Relaxed point defects in Al2Se3O12 (R-3)

Each is one defect in a periodic cell, named by the atoms that it adds and removes. Nearby atoms may have rearranged, and its site needn't be the most stable one. Unless it was free, the lattice is the bulk crystal's, which may come from another functional.

Si in place of one Al atom (Al11O72Se18Si, charge -1), loosely relaxed in r2SCAN:
102
Lattice="0 4.7972 -7.4293 0 9.5944 7.4293 12.4635 7.1958 0" pbc="T T T"
Al 8.29 9.532 -7.038
O 2.829 6.29 -6.801
O 8.171 11.1 -6.015
O 7.027 8.652 -5.932
O 1.37 4.587 -5.459
O 11.523 10.892 -5.543
O 11.995 13.523 -5.467
O 3.452 5.756 -4.201
O 3.162 8.474 -4.16
Al 12.355 12.033 -4.218
O 7.758 12.9 -4.197
O 5.67 7.324 -4.116
O 0.892 3.426 -3.326
O 4.898 10.577 -3.279
O 10.818 11.809 -3.321
O 0.711 6.077 -3.152
Al 8.414 14.338 -3.185
Al 3.969 7.139 -3.076
O 4.617 5.748 -1.959
O 2.562 7.316 -1.961
O 8.954 13.056 -2.041
O 6.934 14.647 -1.953
O 9.342 15.508 -2.033
Se 1.201 2.773 -1.866
Se 9.461 6.779 -1.851
O 4.913 8.275 -1.908
O 9.128 10.364 -1.947
Se 5.91 4.768 -1.839
Se 5.165 9.881 -1.817
Se 10.056 11.804 -1.794
Se 1.771 12.089 -1.809
Se 5.436 14.029 -1.811
Se 9.499 17.114 -1.834
O 2.802 2.993 -1.57
Se 1.023 6.709 -1.645
O 0.246 8.197 -1.574
O 1.27 10.565 -1.481
O 8.341 7.892 -1.42
O 6.714 10.189 -1.439
O 11.048 17.49 -1.438
O 11.924 13.126 -0.824
O 6.887 5.413 -0.676
O 4.121 10.488 -0.688
O 8.406 17.568 -0.676
O 0.254 3.418 -0.647
Al 8.277 9.578 -0.562
O 2.728 12.742 -0.629
O 5.457 12.881 -0.623
O 1.691 5.664 -0.372
Al 0.029 9.589 -0.427
Si 0.247 4.975 0.353
O 9.86 9.088 0.438
Al 4.137 12.014 0.416
O 8.17 11.121 0.584
O 11.236 15.83 0.634
O 3.973 3.927 0.678
O 7.089 8.724 0.689
O 1.426 8.939 0.698
O 5.494 16.098 0.721
O 12.356 18.299 0.711
O 11.306 11.303 1.205
O 1.33 4.19 1.548
O 2.885 11.13 1.527
O 5.552 11.321 1.455
O 3.965 13.53 1.502
O 9.718 18.506 1.453
Se 10.763 9.756 1.652
O 12.448 13.488 1.652
Se 7.157 7.529 1.824
Se 7.144 11.588 1.793
Se 2.892 14.738 1.823
Se 11.31 14.708 1.835
Se 11.278 18.875 1.824
Se 2.962 4.471 1.861
Se 2.366 9.611 1.875
Se 6.469 16.747 1.891
O 3.218 6.071 2.018
O 5.632 6.962 2.01
O 7.401 13.192 1.973
O 9.796 14.105 1.955
O 7.73 15.71 1.986
O 3.646 8.611 2.051
O 9.885 10.001 3.012
Al 8.299 14.344 3.144
Al 4.173 7.207 3.195
O 7.383 10.807 3.219
O 1.556 9.777 3.297
O 11.762 15.397 3.251
O 11.541 18.156 3.276
O 8.983 15.789 4.123
O 2.578 7.222 4.196
O 4.997 8.547 4.196
O 9.198 13.077 4.174
O 6.698 14.236 4.158
Al 12.422 16.84 4.278
O 10.946 17.033 5.443
O 0.483 8.283 5.471
O 0.821 10.779 5.542
O 4.332 10.417 5.927
O 5.425 12.837 5.972
O 9.577 15.164 6.697
Al 4.143 11.953 7.023

Si in place of one Al atom (Al11O72Se18Si, charge -3), loosely relaxed in r2SCAN:
102
Lattice="0 4.7972 -7.4293 0 9.5944 7.4293 12.4635 7.1958 0" pbc="T T T"
Al 8.363 9.579 -6.942
O 2.869 6.534 -6.569
O 11.337 11.09 -6.18
O 8.194 11.194 -5.928
O 7.14 8.732 -5.809
Si 0.285 4.497 -5.42
O 12.093 13.342 -5.311
O 3.88 5.809 -4.37
O 1.558 5.095 -4.345
O 3.398 8.608 -4.172
O 7.571 12.937 -4.06
O 9.929 14.26 -4.106
O 5.839 7.453 -3.999
Al 4.07 7.136 -3.171
O 4.935 10.747 -3.105
Al 8.355 14.335 -3.076
O 11.113 11.874 -2.986
O 2.56 7.275 -2.166
Se 0.955 6.778 -2.038
O 9.301 15.525 -1.97
Se 1.105 3.011 -1.903
O 4.661 5.839 -1.885
O 4.922 8.323 -1.882
Se 1.777 12.089 -1.851
O 8.832 12.984 -1.905
O 6.878 14.658 -1.925
Se 5.918 4.814 -1.759
Se 9.487 6.849 -1.807
Se 5.264 9.905 -1.737
Se 10.116 11.958 -1.725
Se 5.376 14.043 -1.712
Se 9.482 17.136 -1.748
O 6.871 10.154 -1.475
O 9.484 10.44 -1.481
O 1.258 10.571 -1.498
O 2.741 2.988 -1.442
O 0.178 8.165 -1.447
O 11.039 17.48 -1.391
O 8.393 7.994 -1.35
O 2.958 12.615 -0.838
O 1.13 5.762 -0.669
O 6.878 5.415 -0.554
O 5.528 12.867 -0.553
O 8.42 17.57 -0.559
O 0.171 3.227 -0.466
O 4.351 10.416 -0.468
Al 0.04 9.6 -0.356
Al 8.303 9.585 -0.367
O 10.859 12.541 -0.364
Al 0.024 4.803 0.432
Al 4.149 12.048 0.487
O 4.045 4.098 0.632
O 1.505 8.937 0.665
O 9.782 8.923 0.703
O 8.159 11.153 0.679
O 5.555 16.273 0.745
O 12.415 18.318 0.693
O 7.039 8.771 0.792
O 1.453 14.095 0.842
O 11.255 15.886 0.769
O 2.884 11.162 1.528
O 3.906 13.556 1.484
O 9.8 18.677 1.485
O 1.433 4.251 1.597
O 5.564 11.387 1.639
O 12.296 13.484 1.621
O 11.286 11.033 1.74
Se 3.021 4.544 1.848
Se 7.109 7.555 1.911
Se 10.748 9.503 1.908
Se 2.388 9.631 1.87
Se 7.163 11.653 1.901
Se 2.827 14.788 1.868
Se 11.424 18.973 1.874
O 3.259 6.157 1.987
Se 11.306 14.749 1.96
O 7.736 15.736 2.008
Se 6.521 16.833 1.951
O 5.605 6.944 2.064
O 3.709 8.679 2.07
O 7.42 13.251 2.059
O 9.766 14.2 2.083
O 0.223 12.62 2.847
O 11.337 17.796 3.093
Al 4.113 7.252 3.23
Al 8.312 14.441 3.23
O 1.573 9.748 3.275
O 7.548 10.871 3.287
O 11.849 15.289 3.416
O 2.461 7.167 4.083
O 8.994 15.923 4.146
O 4.842 8.635 4.29
O 9.167 13.125 4.277
O 6.749 14.337 4.256
Al 12.431 16.951 4.291
O 0.789 10.962 5.341
O 0.578 8.392 5.555
O 10.982 17.078 5.553
O 5.41 12.871 5.955
O 4.318 10.427 6.114
O 9.51 15.169 6.656
Al 4.063 12.06 7.095

Si in place of one Al atom (Al11O72Se18Si, charge -2, atomic moments summing to 0.9 μB), loosely relaxed in r2SCAN:
102
Lattice="0 4.7972 -7.4293 0 9.5944 7.4293 12.4635 7.1958 0" pbc="T T T"
Al 8.268 9.587 -7.079
O 2.809 6.308 -6.874
O 8.199 11.138 -6.031
O 7.038 8.7 -5.934
O 11.532 10.888 -5.655
O 1.399 4.583 -5.552
O 12.047 13.443 -5.381
O 3.65 8.534 -4.475
O 3.447 5.782 -4.279
Al 12.417 11.891 -4.272
O 7.756 12.892 -4.16
O 5.86 7.167 -4.119
O 0.947 3.315 -3.523
O 10.836 11.749 -3.397
Al 4.148 7.241 -3.308
O 5.08 10.74 -3.233
O 0.666 5.964 -3.066
Al 8.395 14.329 -3.126
O 2.625 7.567 -2.299
O 4.612 5.844 -2.065
Se 1.122 2.649 -2.018
O 5.067 8.333 -2.025
O 9.036 13.058 -2.016
O 9.259 15.559 -1.998
Se 5.882 4.826 -1.886
Se 9.422 6.851 -1.901
Se 1.721 12.018 -1.886
Se 5.389 14.023 -1.869
O 6.926 14.568 -1.926
Se 9.453 17.167 -1.851
Se 1.207 6.854 -1.774
Se 5.289 9.935 -1.828
Se 10.282 11.942 -1.791
O 2.728 2.905 -1.704
O 0.129 8.148 -1.71
O 9.416 10.479 -1.657
O 1.235 10.485 -1.568
O 8.387 8.021 -1.404
O 6.832 10.253 -1.401
O 11.002 17.499 -1.43
O 0.108 3.289 -0.935
O 6.815 5.464 -0.676
O 4.183 10.426 -0.693
O 2.63 12.668 -0.661
O 5.368 12.812 -0.745
O 8.333 17.642 -0.726
Al 8.358 9.652 -0.459
Al 12.443 16.736 -0.464
O 1.576 5.214 0.433
Al 4.088 11.982 0.368
O 11.723 13.405 0.423
O 3.813 4.002 0.463
O 1.52 8.869 0.463
O 9.833 9.011 0.628
O 7.118 8.778 0.729
O 8.216 11.161 0.679
O 11.295 15.854 0.66
O 5.446 16.204 0.68
O 12.398 18.277 0.656
Si 0.178 5.113 1.366
O 11.318 11.154 1.354
O 5.545 11.318 1.434
O 3.979 13.539 1.403
O 9.729 18.52 1.35
O 2.857 11.08 1.475
Se 2.831 4.541 1.711
Se 2.363 9.525 1.726
Se 2.911 14.753 1.737
Se 11.292 18.863 1.744
Se 7.179 7.557 1.833
Se 10.774 9.632 1.823
Se 7.118 11.611 1.832
Se 11.3 14.578 1.776
O 7.766 15.709 1.814
Se 6.513 16.762 1.807
O 3.68 8.59 1.948
O 9.72 14.095 1.904
O 3.281 6.092 2.013
O 5.662 6.972 1.97
O 7.311 13.222 1.998
O 1.246 4.066 2.347
O 12.391 13.414 2.634
Al 4.186 7.198 3.148
O 1.44 9.545 3.066
Al 8.322 14.402 3.079
O 11.381 15.588 3.139
O 9.936 9.89 3.201
O 11.542 18.235 3.232
O 7.383 10.823 3.251
O 4.952 8.655 4.085
O 9.213 13.132 4.149
O 8.794 15.908 4.112
Al 12.335 16.753 4.124
O 2.64 7.173 4.194
O 6.724 14.227 4.155
O 0.405 8.148 5.299
O 0.904 10.613 5.285
O 10.93 17.045 5.383
O 4.339 10.433 5.913
O 5.358 12.901 5.893
O 9.52 15.214 6.628
Al 4.06 12.036 6.937

Si in place of one Al atom (Al11O72Se18Si, atomic moments summing to 0.9 μB), loosely relaxed in r2SCAN:
102
Lattice="0 4.7972 -7.4293 0 9.5944 7.4293 12.4635 7.1958 0" pbc="T T T"
Al 8.299 9.556 -7.044
O 2.84 6.312 -6.788
O 7.037 8.669 -5.956
O 8.171 11.112 -5.998
O 1.406 4.563 -5.454
O 11.494 10.888 -5.486
O 12.013 13.46 -5.439
O 3.444 5.768 -4.194
O 5.72 7.315 -4.168
O 3.159 8.465 -4.228
Al 12.399 12.005 -4.248
O 7.721 12.895 -4.162
O 0.872 3.451 -3.3
O 4.938 10.613 -3.281
O 10.877 11.919 -3.26
O 0.733 6.139 -3.17
Al 4.127 7.173 -3.178
Al 8.382 14.338 -3.156
O 4.647 5.787 -1.998
O 2.716 7.43 -1.967
O 5.026 8.297 -1.972
O 8.937 13.044 -1.965
O 6.907 14.634 -1.959
O 9.307 15.502 -2
Se 5.923 4.782 -1.854
Se 9.472 6.789 -1.852
Se 1.159 2.775 -1.844
Se 1.207 6.851 -1.785
Se 5.243 9.907 -1.832
O 9.292 10.354 -1.824
Se 10.112 11.888 -1.762
Se 1.774 12.05 -1.824
Se 5.401 14.029 -1.826
Se 9.493 17.108 -1.833
O 2.745 3.041 -1.521
O 0.188 8.102 -1.507
O 6.8 10.222 -1.464
O 1.258 10.526 -1.485
O 11.059 17.449 -1.462
O 8.366 7.923 -1.431
O 0.144 3.421 -0.671
O 6.891 5.426 -0.685
O 4.188 10.45 -0.681
O 2.745 12.692 -0.654
O 5.448 12.865 -0.657
O 8.416 17.589 -0.674
O 11.403 12.927 -0.606
O 1.404 5.748 -0.509
Al 8.3 9.568 -0.497
Al 0.012 9.618 -0.396
Si 0.046 4.933 0.373
Al 4.156 11.996 0.407
O 9.835 9.006 0.53
O 3.975 3.959 0.626
O 8.21 11.111 0.621
O 11.219 15.854 0.647
O 7.083 8.728 0.705
O 1.403 8.951 0.704
O 5.513 16.111 0.683
O 12.341 18.339 0.694
O 1.328 4.212 1.433
O 11.28 11.206 1.357
O 2.896 11.124 1.517
O 5.575 11.324 1.452
O 3.993 13.541 1.477
O 9.709 18.513 1.467
O 12.422 13.482 1.603
Se 10.742 9.66 1.742
Se 2.948 4.485 1.8
Se 7.146 7.532 1.84
Se 7.161 11.596 1.806
Se 2.92 14.74 1.815
Se 11.294 14.712 1.832
Se 6.511 16.749 1.833
Se 11.27 18.869 1.835
Se 2.368 9.612 1.873
O 3.202 6.083 1.969
O 5.621 6.962 1.998
O 3.634 8.592 2.014
O 7.409 13.202 1.968
O 9.791 14.099 1.96
O 7.768 15.716 1.952
O 9.901 9.872 3.125
Al 8.308 14.348 3.146
Al 4.162 7.208 3.178
O 7.407 10.822 3.232
O 11.789 15.369 3.247
O 1.574 9.769 3.304
O 11.554 18.131 3.27
O 6.713 14.246 4.146
O 8.992 15.792 4.124
O 2.558 7.153 4.17
O 4.93 8.583 4.175
O 9.204 13.066 4.172
Al 12.432 16.816 4.277
O 10.963 17.026 5.441
O 0.498 8.263 5.474
O 0.821 10.776 5.546
O 4.311 10.426 5.93
O 5.404 12.858 5.935
O 9.584 15.183 6.706
Al 4.141 11.966 7.004

Si in place of one Al atom (Al23O144Se36Si, charge +1), relaxed in r2SCAN:
204
Lattice="4.1545 11.993 -7.4293 12.4635 2.3986 7.4293 12.4635 -2.3986 -7.4293" pbc="T T T"
Se 15.478 6.873 -12.975
O 15.756 8.502 -12.783
O 17.988 9.396 -12.79
Si 16.616 9.594 -11.647
O 11.76 10.574 -11.582
O 20.044 10.571 -11.551
O 15.748 6.137 -11.545
O 17.448 8.329 -10.709
O 15.104 9.51 -10.703
Al 16.618 4.77 -10.576
O 15.179 5.043 -9.386
O 17.551 5.957 -9.421
O 12.996 10.604 -9.42
O 21.28 10.624 -9.392
Se 9.481 7.525 -9.252
Se 17.769 7.555 -9.254
Se 14.269 9.616 -9.252
Se 22.555 9.615 -9.254
Se 13.668 4.442 -9.248
O 12.612 5.655 -8.908
O 11.058 7.845 -8.907
O 19.344 7.88 -8.944
O 13.763 8.088 -8.944
O 22.03 8.095 -8.912
O 12.588 0.838 -8.079
O 11.057 3.047 -8.058
O 13.748 3.273 -8.085
O 8.428 8.041 -8.088
O 16.701 8.061 -8.109
O 6.898 10.266 -8.08
O 15.24 10.283 -8.103
O 23.527 10.268 -8.09
O 17.898 10.432 -8.114
O 9.571 10.485 -8.056
O 26.216 10.479 -8.079
Al 12.457 7.189 -7.83
Al 20.778 7.197 -7.831
Al 12.476 2.39 -7.008
Al 8.294 9.579 -7.008
Al 16.616 9.593 -6.981
Al 24.927 9.609 -7.01
O 11.184 6.309 -6.75
O 19.487 6.327 -6.765
O 13.869 6.533 -6.766
O 12.341 8.747 -6.768
O 20.643 8.751 -6.77
O 16.501 1.539 -6.742
O 22.177 6.536 -6.75
O 11.255 1.434 -5.889
O 13.879 1.744 -5.927
O 12.315 3.924 -5.924
O 20.632 3.95 -5.944
O 7.034 8.693 -5.927
O 15.341 8.703 -5.946
O 23.679 8.705 -5.924
O 18.028 8.933 -5.948
O 9.71 8.956 -5.929
O 26.362 9.029 -5.887
O 8.078 11.117 -5.89
O 16.486 11.143 -5.948
O 24.785 11.148 -5.93
Se 7.139 2.061 -5.586
Se 15.453 2.068 -5.582
Se 11.261 5.14 -5.585
Se 19.572 5.157 -5.596
Se 6.523 7.17 -5.58
Se 14.833 7.178 -5.59
Se 23.153 7.184 -5.584
Se 11.292 9.26 -5.595
Se 19.602 9.257 -5.592
Se 15.418 12.346 -5.592
Se 23.718 12.349 -5.581
Se 7.077 12.364 -5.55
Se 10.674 -0.054 -5.546
O 7.372 3.667 -5.45
O 15.686 3.675 -5.451
O 18.063 4.557 -5.454
O 16.113 6.178 -5.455
O 11.53 10.867 -5.453
O 19.825 10.866 -5.452
O 13.913 11.736 -5.451
O 11.943 -1.113 -5.358
O 9.75 4.542 -5.448
O 7.799 6.165 -5.449
O 24.425 6.174 -5.445
O 22.211 11.744 -5.445
Al 8.31 4.793 -4.252
Al 16.623 4.804 -4.253
Al 12.466 11.991 -4.255
Al 20.764 11.992 -4.251
O 18.206 0.101 -4.157
O 7.421 1.321 -4.15
O 15.741 1.318 -4.154
O 3.45 5.771 -4.155
O 11.767 5.766 -4.159
O 20.077 5.777 -4.168
O 5.732 7.299 -4.151
O 14.047 7.304 -4.161
O 22.361 7.308 -4.156
O 11.585 8.511 -4.17
O 19.89 8.511 -4.165
O 15.919 12.966 -4.163
O 9.9 0.083 -4.116
O 13.146 -1.045 -3.284
O 9.193 3.471 -3.253
O 17.51 3.48 -3.254
O 6.721 4.683 -3.252
O 15.034 4.69 -3.255
O 9.005 6.223 -3.253
O 17.316 6.229 -3.252
O 10.878 11.886 -3.255
Al 16.641 0.014 -3.151
O 23.348 4.684 -3.236
O 25.63 6.222 -3.249
Al 12.462 7.196 -3.153
Al 20.777 7.19 -3.152
O 13.349 10.679 -3.239
O 21.653 10.673 -3.25
O 19.183 11.881 -3.248
Al 8.28 0.012 -3.145
O 15.147 0.226 -1.994
O 9.235 1.121 -1.956
O 17.543 1.133 -1.95
O 12.966 5.819 -1.962
O 21.28 5.81 -1.955
O 19.331 7.446 -1.963
O 11.016 7.455 -1.967
O 13.406 8.326 -1.956
O 21.716 8.316 -1.959
O 17.117 13.017 -1.963
O 6.858 0.234 -1.938
O 4.671 5.827 -1.946
Se 5.341 -0.354 -1.805
Se 13.653 -0.382 -1.828
Se 21.979 -0.351 -1.821
Se 1.173 2.729 -1.822
Se 9.478 2.73 -1.821
Se 17.79 2.742 -1.819
Se 5.942 4.811 -1.817
Se 14.242 4.812 -1.827
Se 22.555 4.804 -1.808
Se 9.509 6.848 -1.826
Se 17.822 6.845 -1.821
Se 13.641 9.932 -1.811
Se 18.393 12.013 -1.82
O 12.584 0.819 -1.516
O 4.282 0.855 -1.459
O 20.918 0.852 -1.461
O 2.746 3.044 -1.463
O 11.059 3.032 -1.485
O 19.365 3.049 -1.467
O 5.423 3.291 -1.465
O 13.726 3.287 -1.484
O 22.048 3.28 -1.454
O 16.76 8.049 -1.465
O 8.447 8.058 -1.48
O 15.215 10.255 -1.46
O 17.881 10.493 -1.459
O 8.428 3.249 -0.659
O 16.733 3.253 -0.66
O 6.914 5.471 -0.659
O 15.212 5.466 -0.662
O 9.592 5.679 -0.663
O 17.902 5.672 -0.661
O 12.604 10.449 -0.631
Al 4.151 2.4 -0.394
Al 12.464 2.402 -0.404
Al 20.773 2.394 -0.395
Al 16.618 9.595 -0.397
Al 8.312 4.801 0.418
Al 16.616 4.801 0.414
O 2.828 1.513 0.697
O 11.186 1.509 0.66
O 19.494 1.527 0.687
O 5.531 1.712 0.697
O 13.866 1.717 0.661
O 22.196 1.69 0.703
O 12.343 3.945 0.676
O 20.675 3.929 0.701
O 15.334 8.746 0.698
O 18.005 8.925 0.689
O 16.515 11.183 0.701
O 7.035 3.898 1.484
O 15.349 3.9 1.486
O 9.716 4.148 1.49
O 18.03 4.144 1.488
O 16.476 6.351 1.485
Se 6.527 2.377 1.839
Se 14.835 2.377 1.83
Se 11.291 4.464 1.839
Se 15.413 7.553 1.84
O 7.804 1.373 1.976
O 16.111 1.372 1.979
O 11.524 6.071 1.982
O 13.907 6.948 1.979
Al 12.462 7.194 3.176
O 14.042 2.499 3.257
O 11.577 3.716 3.268
O 9.007 1.426 4.181
O 17.309 1.424 4.192
O 13.353 5.878 4.181
Al 12.464 2.402 4.268
O 11.022 2.653 5.467
O 13.409 3.519 5.463

Si in place of one Al atom (Al11O72Se18Si, charge +1), loosely relaxed in HSE06:
102
Lattice="0 4.7972 -7.4293 0 9.5944 7.4293 12.4635 7.1958 0" pbc="T T T"
Al 8.307 9.609 -7.023
O 2.84 6.296 -6.764
O 7.07 8.68 -5.943
O 8.145 11.142 -5.941
O 1.373 4.628 -5.365
O 11.927 13.276 -5.353
O 11.619 10.892 -5.35
Si 0.002 4.798 -4.219
O 3.43 5.793 -4.172
O 5.745 7.302 -4.184
O 3.288 8.511 -4.2
O 7.616 12.973 -4.181
O 9.898 14.48 -4.152
O 0.832 3.535 -3.281
O 0.683 6.146 -3.28
O 5.048 10.684 -3.251
O 10.96 11.912 -3.265
Al 4.182 7.21 -3.178
Al 8.283 14.403 -3.166
O 4.68 5.829 -2
O 2.677 7.41 -2.036
O 5.071 8.343 -1.981
O 8.87 13.004 -2.016
O 6.853 14.614 -1.975
O 9.226 15.53 -1.982
Se 1.159 2.754 -1.853
Se 5.934 4.815 -1.846
Se 1.192 6.818 -1.849
Se 9.517 6.843 -1.837
Se 5.337 9.935 -1.839
Se 1.779 12.002 -1.841
Se 10.12 12.006 -1.835
Se 5.34 14.051 -1.829
Se 9.487 17.121 -1.826
O 2.721 3.063 -1.534
O 0.141 8.016 -1.529
O 8.491 8.062 -1.488
O 6.906 10.224 -1.492
O 1.242 10.502 -1.49
O 9.608 10.495 -1.52
O 11.059 17.408 -1.491
O 0.126 3.259 -0.694
O 6.902 5.442 -0.683
O 1.27 5.661 -0.7
O 4.306 10.455 -0.68
O 2.735 12.636 -0.673
O 11.072 12.633 -0.665
O 5.398 12.919 -0.648
O 8.486 17.641 -0.639
Al -0.001 9.596 -0.415
Al 8.312 9.587 -0.414
Al 0.017 4.79 0.431
Al 4.143 11.986 0.403
O 3.997 3.948 0.643
O 7.057 8.705 0.675
O 1.404 8.941 0.652
O 9.76 8.924 0.676
O 8.186 11.127 0.669
O 11.204 15.893 0.665
O 5.543 16.145 0.683
O 12.326 18.373 0.688
O 1.426 4.158 1.479
O 11.273 11.014 1.521
O 2.892 11.073 1.477
O 5.571 11.377 1.48
O 3.895 13.522 1.516
O 12.302 13.526 1.479
O 9.751 18.651 1.533
Se 2.992 4.469 1.824
Se 7.106 7.552 1.836
Se 2.372 9.567 1.82
Se 7.141 11.659 1.821
Se 11.261 14.737 1.827
Se 6.535 16.772 1.83
Se 10.683 9.542 1.871
Se 2.915 14.769 1.855
Se 11.321 18.876 1.873
O 3.229 6.061 1.971
O 5.602 6.974 1.98
O 3.628 8.561 1.973
O 7.397 13.248 1.97
O 9.762 14.149 1.979
O 7.786 15.757 1.975
Al 4.156 7.198 3.169
O 1.569 9.687 3.227
O 7.432 10.908 3.233
Al 8.309 14.388 3.17
O 11.76 15.365 3.238
O 11.597 18.124 3.278
O 2.572 7.076 4.177
O 4.839 8.624 4.189
O 9.193 13.08 4.196
O 6.727 14.276 4.172
O 9.005 15.814 4.182
Al 0.002 9.568 4.251
O 0.533 8.229 5.444
O 0.929 10.766 5.395
O 11.024 17.013 5.44
O 4.302 10.468 5.939
O 5.398 12.908 5.932
O 9.583 15.296 6.764
Al 4.155 12 7.011

Si in place of one Al atom (Al11O72Se18Si, charge -1, atomic moments summing to 1.7 μB), loosely relaxed in HSE06:
102
Lattice="0 4.7972 -7.4293 0 9.5944 7.4293 12.4635 7.1958 0" pbc="T T T"
Al 8.303 9.599 -7.043
O 2.904 6.335 -6.765
O 8.161 11.126 -5.962
O 7.076 8.678 -5.92
O 11.592 10.889 -5.708
O 1.36 4.688 -5.543
O 11.992 13.332 -5.453
Si 12.336 11.923 -4.383
O 3.404 5.774 -4.185
O 5.738 7.28 -4.18
O 3.328 8.526 -4.188
O 7.641 12.913 -4.148
O 9.891 14.506 -4.145
O 10.811 11.991 -3.694
O 0.612 3.435 -3.649
O 0.652 6.091 -3.277
Al 4.143 7.184 -3.184
O 5.004 10.668 -3.211
Al 8.388 14.274 -3.091
O 4.667 5.807 -2.001
O 2.655 7.364 -2.045
O 5.036 8.318 -1.969
O 9.006 12.967 -1.996
Se 1.152 6.784 -1.881
O 6.928 14.53 -1.918
O 9.25 15.518 -1.943
Se 1.123 2.952 -1.845
Se 5.937 4.815 -1.841
Se 9.502 6.859 -1.849
Se 5.309 9.908 -1.806
Se 10.285 11.938 -1.81
Se 1.769 12.055 -1.844
Se 5.402 14.008 -1.803
Se 9.477 17.109 -1.817
O 0.15 8.04 -1.579
O 2.782 2.963 -1.522
O 6.871 10.196 -1.468
O 1.216 10.547 -1.542
O 9.508 10.485 -1.499
O 11.042 17.415 -1.465
O 8.444 8.026 -1.441
O 6.883 5.454 -0.665
O 1.199 5.689 -0.671
O 2.753 12.629 -0.67
O 8.436 17.634 -0.665
O 4.29 10.422 -0.63
O 5.42 12.859 -0.634
O 0.144 3.19 -0.451
Al 0.017 9.562 -0.44
Al 8.348 9.621 -0.407
O 10.932 12.617 -0.36
Al 4.153 11.985 0.432
Al 12.414 11.97 0.492
O 1.472 8.946 0.609
O 4.023 3.978 0.656
O 7.079 8.704 0.71
O 9.771 8.964 0.703
O 8.155 11.121 0.713
O 11.257 15.849 0.664
O 5.558 16.162 0.664
O 12.355 18.29 0.652
O 9.74 18.583 1.413
O 2.897 11.094 1.492
O 5.56 11.381 1.545
O 3.913 13.535 1.499
O 1.444 4.218 1.551
O 12.363 13.541 1.624
O 11.297 11.062 1.706
Se 3.014 4.491 1.839
Se 2.383 9.582 1.818
Se 2.906 14.777 1.814
Se 6.531 16.767 1.83
Se 11.303 18.867 1.762
Se 7.135 7.537 1.855
Se 10.707 9.564 1.899
Se 7.14 11.619 1.895
Se 11.301 14.752 1.885
O 3.273 6.082 1.998
O 5.628 6.958 2.008
O 3.652 8.595 2.007
O 7.41 13.212 2.038
O 9.79 14.183 2.021
O 7.773 15.736 1.961
Al 4.174 7.208 3.189
O 1.55 9.705 3.201
Al 8.329 14.389 3.17
O 11.498 18.137 3.193
O 7.418 10.84 3.295
O 11.75 15.451 3.282
O 2.571 7.144 4.174
O 4.908 8.593 4.205
O 9.192 13.076 4.207
O 6.745 14.313 4.184
O 8.992 15.85 4.157
Al 0.01 9.733 4.28
O 0.86 10.932 5.349
O 10.993 17.067 5.444
O 0.558 8.325 5.467
O 4.377 10.43 5.949
O 5.449 12.896 5.934
O 9.573 15.263 6.705
Al 4.136 12.015 6.979

Si in place of one Al atom (Al11O72Se18Si, charge -2, atomic moments summing to 0.9 μB), loosely relaxed in HSE06:
102
Lattice="0 4.7972 -7.4293 0 9.5944 7.4293 12.4635 7.1958 0" pbc="T T T"
Al 8.368 9.575 -7.011
O 2.823 6.201 -6.681
O 7.09 8.635 -5.942
O 8.189 11.069 -5.904
O 12.286 13.424 -5.841
O 11.567 10.959 -5.713
O 1.474 4.433 -5.111
Si 12.324 12.297 -4.572
O 10.788 12.979 -4.216
O 3.553 5.729 -4.127
O 5.745 7.338 -4.141
O 3.247 8.485 -4.133
O 7.649 12.887 -4.127
O 0.805 6.429 -3.495
O 5.063 10.642 -3.206
O 12.224 11.286 -3.238
Al 8.407 14.345 -3.156
Al 4.155 7.188 -3.112
Se 1.242 2.821 -1.988
O 8.921 13.027 -1.983
O 4.704 5.803 -1.911
Se 1.171 6.84 -1.946
O 2.707 7.382 -1.949
O 5.059 8.311 -1.929
Se 10.164 11.901 -1.93
O 6.921 14.552 -1.884
O 9.283 15.512 -1.918
Se 5.965 4.792 -1.781
Se 9.52 6.833 -1.831
Se 5.331 9.904 -1.779
Se 1.783 12.005 -1.831
Se 5.405 14.008 -1.801
Se 9.515 17.103 -1.817
O 0.158 8.066 -1.565
O 1.267 10.486 -1.529
O 11.082 17.438 -1.504
O 2.822 2.938 -1.404
O 8.461 7.996 -1.424
O 6.874 10.178 -1.391
O 9.446 10.474 -1.421
O 1.153 5.645 -0.842
O 0.277 3.165 -0.669
O 4.244 10.428 -0.664
O 6.956 5.438 -0.645
O 10.958 12.501 -0.561
O 2.694 12.623 -0.616
O 5.387 12.845 -0.648
O 8.506 17.626 -0.634
Al 0.019 9.563 -0.44
Al 8.414 9.563 -0.29
Al 12.376 11.827 0.35
Al 4.137 11.958 0.431
O 1.458 8.903 0.614
O 11.222 15.872 0.633
O 12.373 18.332 0.619
O 7.081 8.638 0.715
O 9.794 8.851 0.737
O 5.529 16.088 0.739
O 4.067 3.875 0.768
O 8.102 11.091 0.764
O 1.453 4.223 1.474
O 2.883 11.038 1.504
O 5.524 11.36 1.503
O 12.319 13.523 1.491
O 9.798 18.565 1.501
O 11.345 10.961 1.609
O 3.926 13.454 1.569
Se 2.402 9.509 1.808
Se 11.279 14.729 1.817
Se 11.371 18.933 1.77
Se 2.998 4.443 1.872
Se 7.164 7.494 1.878
Se 7.088 11.588 1.934
Se 2.939 14.692 1.938
Se 6.52 16.75 1.867
O 3.295 6.029 2.03
O 5.657 6.905 2.021
O 3.683 8.528 1.964
Se 10.724 9.458 1.981
O 9.765 14.174 1.995
O 7.756 15.716 2.009
O 7.371 13.185 2.071
O 9.539 10.158 2.983
Al 4.217 7.171 3.197
O 1.608 9.569 3.214
Al 8.315 14.349 3.185
O 11.732 15.454 3.206
O 11.756 18.259 3.194
O 7.17 10.836 3.381
O 2.641 7.1 4.224
O 4.915 8.601 4.195
O 9.179 13.058 4.214
O 6.721 14.281 4.214
O 8.976 15.79 4.202
Al 0.044 9.658 4.26
O 0.519 8.2 5.408
O 0.971 10.759 5.36
O 10.997 17.05 5.368
O 4.356 10.408 5.981
O 5.49 12.88 6.04
O 9.638 15.259 6.748
Al 4.14 11.952 7.055
